Relaxed structures from a DFT study of a free-standing 0.65 nm thick (11-20) film of Pd2Si (P-62m); 10 atomic layers, unlike faces with the top one Pd-terminated and cut 0.44 Å above the next Pd layer

They can include metastable forms, forms that only their symmetry keeps from distorting, and reference structures, such as a clean host or a free molecule. Many lattices were held, and may come from another functional.

A film (12 Pd and 6 Si atoms), relaxed in PBEsol:
18
Lattice="3.5042 0 0 0 11.2221 0 0 0 20.8" pbc="T T F"
Pd 0 4.097 7.607
Pd 0 7.125 7.607
Si 1.752 5.611 8.265
Si 0 1.845 8.475
Si 0 9.377 8.475
Pd 1.752 0 9.01
Pd 1.752 3.394 9.667
Pd 1.752 7.828 9.667
Pd 0 5.611 10.022
Pd 0 1.432 10.772
Pd 0 9.79 10.772
Si 1.752 0 11.706
Si 0 3.821 11.669
Si 0 7.401 11.669
Pd 1.752 5.611 12.196
Pd 1.752 2.506 12.574
Pd 1.752 8.716 12.574
Pd 0 0 13.233

A film (12 Pd and 6 Si atoms), relaxed in r2SCAN:
18
Lattice="3.5042 0 0 0 11.2221 0 0 0 20.8" pbc="T T F"
Pd 0 4.106 7.556
Pd 0 7.116 7.556
Si 1.752 5.611 8.241
Si 0 1.861 8.472
Si 0 9.361 8.472
Pd 1.752 0 8.981
Pd 1.752 3.37 9.61
Pd 1.752 7.852 9.61
Pd 0 5.611 10.028
Pd 0 1.435 10.786
Pd 0 9.787 10.786
Si 1.752 0 11.734
Si 0 3.83 11.692
Si 0 7.392 11.692
Pd 1.752 5.611 12.248
Pd 1.752 2.529 12.613
Pd 1.752 8.693 12.613
Pd 0 0 13.272
